Relaxed surfaces of SrAcIn4Bi4 (P-3m1)

Miller indices refer to the conventional cell with roughly a = 4.7 Å, c = 18.9 Å. A slab's termination, or an adsorbate's site, needn't be the most stable one. Unless it was free, the lattice is the bulk crystal's, which may come from another functional.

A (10-10) slab (3 Ac, 12 Bi, 12 In and 3 Sr atoms), relaxed in r2SCAN+rVV10:
30
Lattice="4.7514 0 0 0 18.6671 0 0 0 29.516" pbc="T T F"
In 2.376 6.17 7.779
Bi 0 7.556 9.173
Bi 0 1.92 9.308
In 2.376 3.77 9.425
Sr 2.376 0.035 10.926
Ac 2.376 9.238 10.857
In 0 6.076 11.759
Bi 0 11.379 11.939
Bi 0 16.548 11.898
In 0 3.232 12.01
In 2.376 12.643 13.248
In 2.376 15.481 13.237
Bi 2.376 7.153 13.441
Bi 2.376 2.233 13.494
Sr 0 0 14.758
Ac 0 9.334 14.758
Bi 2.376 16.434 16.022
Bi 2.376 11.515 16.075
In 2.376 3.187 16.279
In 2.376 6.024 16.268
In 0 15.435 17.506
Bi 0 2.119 17.618
Bi 0 7.288 17.577
In 0 12.591 17.757
Sr 2.376 18.632 18.59
Ac 2.376 9.429 18.659
In 2.376 14.897 20.091
Bi 0 16.748 20.208
Bi 0 11.111 20.343
In 2.376 12.497 21.737

A (0001) slab (1 Ac, 4 Bi, 4 In and 1 Sr atoms), relaxed in r2SCAN+rVV10 with the first 4 atoms held:
10
Lattice="4.7514 0 0 -2.3757 4.1148 0 0 0 31.6436" pbc="T T F"
Bi 2.376 1.372 13.234
In 0 2.743 14.41
In 0 2.743 17.234
Bi 2.376 1.372 18.407
In 2.376 1.372 7.793
Bi 0 2.743 9.071
Sr 0 0 11.117
Ac 0 0 20.639
Bi 0 2.743 22.535
In 2.376 1.372 24.217

A (11-26) slab (6 Ac, 24 Bi, 24 In and 6 Sr atoms), relaxed in r2SCAN+rVV10:
60
Lattice="8.2296 0 0 0 23.487 0 0 0 28.8427" pbc="T T F"
Bi 1.348 17.708 8.887
Bi 2.676 6.075 8.976
In 2.047 8.939 9.405
In 1.492 11.736 9.72
Sr 8.051 14.841 9.888
Ac 4.31 3.26 10.069
Bi 6.739 11.66 10.166
Bi 5.527 0.225 10.27
In 7.301 18.681 10.283
Bi 7.108 4.775 10.816
Bi 5.337 16.558 10.921
In 4.828 6.783 10.983
In 6.834 21.313 11.302
Sr 4.104 13.354 11.524
In 2.536 17.385 11.498
In 5.583 9.417 11.597
In 1.591 5.691 11.72
Ac 8.143 1.663 11.827
Bi 1.347 22.165 12.187
Bi 2.758 10.283 12.311
Bi 1.33 15.052 12.879
Bi 2.813 3.277 13
In 2.686 19.695 13.13
Ac 4.128 0.119 13.422
In 5.621 4.433 13.447
In 1.404 7.908 13.422
Sr 8.154 11.936 13.363
In 6.758 15.97 13.476
Bi 5.498 20.505 13.961
Bi 6.945 8.87 14.213
Bi 5.4 13.593 14.63
Bi 6.846 1.958 14.882
In 5.586 6.494 15.367
In 2.711 14.556 15.42
In 6.724 18.031 15.396
Ac 8.216 22.344 15.42
Sr 4.191 10.527 15.479
In 1.429 2.769 15.712
Bi 1.302 19.186 15.843
Bi 2.784 7.412 15.964
Bi 1.357 12.18 16.532
Bi 2.768 0.299 16.656
Ac 4.201 20.801 17.015
In 2.524 16.773 17.123
In 6.762 13.046 17.245
In 1.579 5.078 17.345
Sr 0.01 9.11 17.318
In 5.51 1.151 17.541
Bi 7.007 5.905 17.922
In 7.516 15.68 17.86
Bi 5.237 17.689 18.027
In 5.043 3.782 18.56
Bi 6.817 22.238 18.572
Bi 5.606 10.804 18.676
Ac 8.035 19.204 18.773
Sr 4.294 7.623 18.955
In 2.623 10.727 19.122
In 2.067 13.525 19.437
Bi 1.439 16.388 19.867
Bi 2.767 4.755 19.956

A (11-27) slab (6 Ac, 24 Bi, 24 In and 6 Sr atoms), relaxed in r2SCAN+rVV10 with the first 24 atoms held:
60
Lattice="8.2296 0 0 4.1148 25.0002 0 0 0 26.3389" pbc="T T F"
Bi 1.372 3.835 11.341
In 9.601 10.98 11.343
In 5.486 14.668 11.448
Bi 5.486 21.812 11.448
Sr 4.115 18.679 11.839
Bi 2.743 15.547 12.23
In 10.973 22.69 12.231
In 2.743 1.378 12.335
Bi 2.743 8.523 12.337
Ac 4.115 5.389 12.726
Bi 5.486 2.254 13.115
In 5.486 9.399 13.117
In 9.601 13.088 13.222
Bi 9.601 20.231 13.222
Sr 8.23 17.099 13.613
Bi 6.858 13.966 14.004
In 6.858 21.11 14.005
Bi 6.858 6.943 14.111
In 10.973 24.798 14.109
Ac 8.23 3.809 14.5
Bi 1.372 0.674 14.889
In 1.372 7.819 14.891
In 5.486 11.508 14.995
Bi 5.486 18.651 14.996
Bi 1.469 0.071 7.951
In 1.904 3.233 8.223
Sr 4.047 21.905 8.416
In 5.648 18.915 8.508
Bi 2.511 11.346 8.648
Bi 10.981 18.779 8.642
In 9.799 15.954 9.3
In 7.26 0.582 9.372
Ac 4.228 8.56 9.376
Bi 5.428 5.482 9.541
Bi 9.509 23.386 9.695
In 4.839 12.315 10.029
Sr 8.364 20.118 10.083
Bi 6.955 16.983 10.402
In 6.754 3.108 10.511
Bi 6.876 10.07 10.48
In 6.788 24.26 10.491
Ac 8.116 6.921 11.05
Sr 3.984 15.53 15.347
Bi 2.784 12.359 15.793
In 10.881 19.373 15.781
Bi 2.814 5.425 15.926
In 6.719 23.085 16.009
In 9.061 10.258 16.206
Ac 4.225 2.26 16.263
Bi 9.521 24.064 16.676
Bi 9.618 17.032 16.934
Sr 8.25 13.815 17.032
In 5.629 6.819 17.11
In 6.694 16.878 17.072
In 11.506 21.761 17.184
Bi 6.66 10.803 17.584
Bi 6.826 3.799 17.651
Ac 8.109 0.551 17.843
In 1.521 3.582 17.928
Bi 5.573 22.693 18.655

A (01-14) slab (4 Ac, 16 Bi, 16 In and 4 Sr atoms), relaxed in r2SCAN+rVV10 with the first 18 atoms held:
40
Lattice="4.7514 0 0 0 24.887 0 0 0 27.3073" pbc="T T F"
Bi 2.376 24.235 11.428
Bi 0 17.633 11.763
In 2.376 19.42 12.015
Sr 2.376 2.721 12.11
Ac 2.376 15.165 12.11
In 2.376 10.909 12.205
Bi 0 12.696 12.458
Bi 2.376 6.095 12.793
In 0 24.26 13.235
In 2.376 8.791 14.073
Bi 0 2.069 14.514
Bi 2.376 20.355 14.849
In 0 22.142 15.102
Sr 0 5.443 15.197
Ac 0 17.886 15.197
In 0 13.631 15.292
Bi 2.376 15.418 15.545
Bi 0 8.816 15.88
Bi 0 21.119 8.297
In 2.376 1.913 8.497
In 0 17.253 8.589
Bi 2.376 15.014 8.726
Ac 0 12.762 9.082
Sr 0 24.328 9.052
Bi 2.376 10.182 9.225
Bi 0 3.378 9.55
In 0 8.553 9.917
In 2.376 21.416 9.972
In 0 5.935 11
In 2.376 2.229 16.307
In 0 11.635 17.335
In 2.376 24.498 17.391
Bi 2.376 4.786 17.758
Bi 0 22.869 18.082
Ac 2.376 20.289 18.225
Sr 2.376 8.723 18.255
Bi 0 18.037 18.581
In 2.376 15.798 18.718
In 0 6.251 18.81
Bi 2.376 11.932 19.011

A (11-25) slab (6 Ac, 24 Bi, 24 In and 6 Sr atoms), relaxed in r2SCAN+rVV10 with the first 25 atoms held:
60
Lattice="8.2296 0 0 4.1148 22.1259 0 0 0 28.9695" pbc="T T F"
Bi 2.743 11.444 12.052
Ac 8.23 2.773 12.166
Bi 9.601 16.227 12.279
In 10.973 20.877 12.422
In 6.858 17.22 12.911
Bi 5.486 21.867 13.052
Sr 8.23 13.198 13.168
Bi 2.743 4.529 13.283
In 9.601 9.176 13.424
In 5.486 5.519 13.913
Bi 6.858 10.169 14.056
Ac 4.115 1.497 14.17
Bi 5.486 14.952 14.284
In 6.858 19.602 14.427
In 10.973 15.944 14.915
Bi 9.601 20.592 15.057
Sr 4.115 11.923 15.172
Bi 6.858 3.254 15.287
In 5.486 7.901 15.429
In 1.372 4.243 15.917
Bi 2.743 8.894 16.06
Ac 8.23 0.222 16.174
Bi 9.601 13.677 16.288
In 10.973 18.327 16.431
In 6.858 14.669 16.92
Bi 9.554 18.876 8.277
Bi 2.679 6.992 9.212
In 1.977 9.993 9.238
Sr 8.074 16.038 9.326
In 9.77 12.9 9.516
In 7.329 20.07 9.661
Bi 6.8 12.806 9.873
In 2.541 0.697 10.325
Ac 4.099 4.032 10.341
Bi 5.436 17.778 10.332
In 5.12 8.031 10.489
In 10.84 18.531 10.826
Bi 5.553 1.118 11.045
Bi 6.873 5.731 11.174
Sr 4.231 14.63 11.18
In 5.619 10.681 11.419
In 1.392 6.834 11.872
Bi 5.51 19.331 17.062
Sr 8.216 10.776 17.248
Bi 2.715 1.913 17.289
In 1.476 6.617 17.488
Bi 6.946 7.618 18
In 5.486 2.855 18.072
Ac 8.311 21.107 18.079
Bi 5.529 12.444 18.268
In 6.688 16.924 18.568
In 4.98 5.576 18.796
Sr 4.214 9.501 19.028
In 2.567 12.761 18.986
Bi 9.498 17.947 19.018
Bi 6.854 0.578 19.298
In 3.257 15.51 19.757
Ac 3.876 19.64 19.928
Bi 2.686 6.605 20.11
Bi 5.418 16.949 21.152

A (11-27) slab (6 Ac, 24 Bi, 24 In and 6 Sr atoms), relaxed in r2SCAN+rVV10 with the first 23 atoms held:
60
Lattice="8.2296 0 0 4.1148 25.0002 0 0 0 27.4347" pbc="T T F"
In 5.486 8.347 11.552
Sr 4.115 12.358 11.943
Bi 2.743 9.226 12.335
In 2.743 16.369 12.335
Bi 2.743 2.202 12.441
In 6.858 20.057 12.439
Ac 8.23 24.068 12.83
In 5.486 3.078 13.222
Bi 9.601 20.933 13.22
In 1.372 6.767 13.326
Bi 9.601 13.91 13.326
Sr 8.23 10.778 13.717
Bi 6.858 7.645 14.108
In 6.858 14.789 14.109
Bi 6.858 0.622 14.215
In 10.973 18.477 14.213
Ac 4.115 22.488 14.604
In 1.372 1.498 14.995
Bi 5.486 19.353 14.993
In 5.486 5.187 15.1
Bi 5.486 12.33 15.1
Sr 4.115 9.197 15.491
In 2.743 13.208 15.883
Bi 5.507 18.496 7.945
Bi 2.707 5.134 8.676
Sr 3.88 15.591 8.653
Bi 2.762 12.6 8.823
In 3.171 19.239 9.391
Ac 4.331 2.268 9.529
In 9.683 10.231 9.578
Bi 9.607 24.211 9.656
Bi 9.434 17.113 9.882
In 8.705 7.581 10.043
In 5.05 5.957 10.175
Sr 8.244 13.782 10.234
In 6.683 17.993 10.528
Bi 6.812 10.754 10.552
In 10.967 21.792 10.552
Bi 7.004 3.739 10.667
Ac 8.169 0.519 11.155
In 1.537 4.764 11.35
Bi 5.522 22.558 11.439
Bi 5.508 15.506 11.623
Bi 2.802 6.084 15.885
In 6.729 16.836 16.021
Bi 6.826 24.037 16.002
Ac 8.284 21.098 16.274
In 1.213 3.759 16.665
Bi 9.454 17.864 16.819
Bi 9.726 10.798 16.995
In 9.625 24.977 17.036
Sr 8.344 7.624 17.066
In 3.099 15.627 17.24
In 4.347 2.767 17.484
In 6.781 10.685 17.492
Bi 6.817 4.606 17.745
Bi 10.958 22.369 17.775
Ac 3.913 19.347 17.903
In 6.288 13.481 18.087
Bi 5.522 16.38 18.697

A (10-13) slab (6 Ac, 24 Bi, 24 In and 6 Sr atoms), relaxed in r2SCAN+rVV10 with the first 22 atoms held:
60
Lattice="9.5027 0 0 2.3757 22.3795 0 0 0 26.0966" pbc="T T F"
Ac 2.376 5.516 11.332
Ac 7.127 5.516 11.332
In 4.751 8.987 11.983
In 9.503 8.987 11.983
Bi 2.376 2.266 12.472
Bi 7.127 2.266 12.472
In 4.751 19.799 12.556
In 9.503 19.799 12.556
Bi 2.376 13.08 13.046
Bi 7.127 13.08 13.046
Sr 4.751 15.57 13.048
Sr 9.503 15.57 13.048
Bi 2.376 18.061 13.051
Bi 7.127 18.061 13.051
In 4.751 11.342 13.541
In 9.503 11.342 13.541
Bi 4.751 6.495 13.624
Bi 9.503 6.495 13.624
In 4.751 22.154 14.113
In 9.503 22.154 14.113
Ac 4.751 3.246 14.764
Ac 9.503 3.246 14.764
Ac 9.581 7.926 8.348
In 1.673 11.107 8.33
Bi 9.512 4.734 8.952
Bi 4.744 4.798 9.031
Bi 4.627 15.235 9.542
Bi 9.497 15.434 9.608
Bi 4.747 20.304 9.577
Bi 9.48 20.278 9.579
In 8.529 11.369 9.661
Sr 7.044 17.643 9.742
Sr 2.378 17.717 9.742
In 2.35 21.993 9.854
In 7.125 22.024 9.938
In 2.221 13.45 10.017
Bi 6.995 8.758 10.114
In 7.07 13.768 10.067
Bi 2.461 8.773 10.252
In 4.759 2.411 10.529
In 9.494 2.354 10.594
In 7.135 6.408 15.503
In 2.368 6.351 15.567
Bi 7.042 22.368 15.845
Bi 0.132 0.004 15.983
In 2.433 17.373 16.029
In 7.282 17.691 16.08
In 2.377 9.117 16.158
In 7.153 9.148 16.242
Sr 7.125 13.424 16.355
Sr 2.459 13.497 16.355
In 10.477 19.772 16.436
Bi 4.755 10.837 16.52
Bi 9.525 10.863 16.517
Bi 9.508 15.707 16.488
Bi 4.876 15.905 16.555
Bi 2.383 3.964 17.065
Bi 7.117 4.028 17.144
Ac 7.049 0.836 17.749
In 7.829 20.034 17.766

A (01-12) slab (3 Ac, 12 Bi, 12 In and 3 Sr atoms), relaxed in r2SCAN+rVV10:
30
Lattice="4.7514 0 0 0 20.4006 0 0 0 26.6733" pbc="T T F"
Bi 2.376 15.938 7.765
Bi 2.376 5.997 9.201
In 0 4.041 9.305
In 0 15.409 9.313
In 0 1.126 9.373
Sr 2.376 18.767 9.63
Ac 0 8.418 9.827
Bi 2.376 10.81 9.931
In 0 12.684 10.398
Bi 2.376 1.401 11.297
Bi 0 17.357 11.64
In 2.376 6.076 12.199
Bi 0 7.716 13.11
Sr 0 0 13.337
Ac 2.376 10.2 13.337
In 2.376 16.889 13.321
In 2.376 3.512 13.352
Bi 0 12.684 13.563
In 2.376 14.324 14.474
Bi 0 3.044 15.033
Bi 2.376 19 15.376
In 0 7.717 16.276
Bi 2.376 9.591 16.743
Ac 0 11.983 16.846
Sr 2.376 1.634 17.043
In 0 19.275 17.3
In 0 4.991 17.36
In 0 16.36 17.369
Bi 2.376 14.403 17.472
Bi 2.376 4.463 18.908

A (01-13) slab (3 Ac, 12 Bi, 12 In and 3 Sr atoms), relaxed in r2SCAN+rVV10 with the first 12 atoms held:
30
Lattice="4.7514 0 0 -2.3757 22.3795 0 0 0 26.0148" pbc="T T F"
Bi 0 3.247 11.25
In 0 8.097 11.332
Bi 2.376 9.832 11.829
Ac 0 12.325 11.825
Bi 2.376 14.817 11.821
In 0 16.553 12.318
Bi 0 21.402 12.4
In 0 5.741 12.89
Sr 2.376 2.27 13.541
In 2.376 21.177 14.193
Bi 2.376 5.517 14.683
In 2.376 10.366 14.764
Bi 0 7.441 8.418
Bi 0 12.343 8.439
Ac 2.376 10.004 8.509
In 2.376 14.487 8.526
In 2.376 5.531 8.836
Bi 2.376 19.116 8.989
In 2.376 2.66 9.391
Sr 2.376 22.336 10.13
In 0 18.919 10.634
In 2.376 18.492 15.002
Ac 2.376 14.431 15.131
Bi 0 12.113 15.308
Bi 0 16.831 15.514
Bi 0 1.169 15.958
In 2.376 8.025 16.48
Sr 0 4.941 16.958
In 2.376 2.397 17.262
Bi 0 8.042 18.15

A (10-12) slab (3 Ac, 12 Bi, 12 In and 3 Sr atoms), relaxed in r2SCAN+rVV10 with the first 10 atoms held:
30
Lattice="4.7514 0 0 0 20.4006 0 0 0 26.671" pbc="T T F"
Bi 0 8.232 11.665
In 2.376 19.506 12.139
Bi 0 17.876 12.919
In 2.376 1.689 13.278
Ac 0 5.221 13.336
Sr 2.376 15.421 13.336
In 2.376 8.752 13.393
Bi 0 12.965 13.752
In 2.376 11.336 14.532
Bi 0 2.209 15.006
Bi 2.376 9.753 7.793
Bi 2.376 19.734 9.17
In 0 1.175 9.25
In 0 4.095 9.266
In 0 10.425 9.373
Ac 2.376 6.974 9.63
Sr 0 17.089 9.68
Bi 2.376 14.678 9.983
In 0 13.025 10.697
Bi 2.376 3.897 11.263
Bi 2.376 6.544 15.408
In 0 17.817 15.974
Bi 2.376 16.163 16.688
Ac 2.376 3.468 17.041
Sr 0 13.753 16.991
In 0 0.017 17.298
In 0 6.346 17.405
In 0 9.266 17.421
Bi 2.376 11.108 17.501
Bi 2.376 0.688 18.878
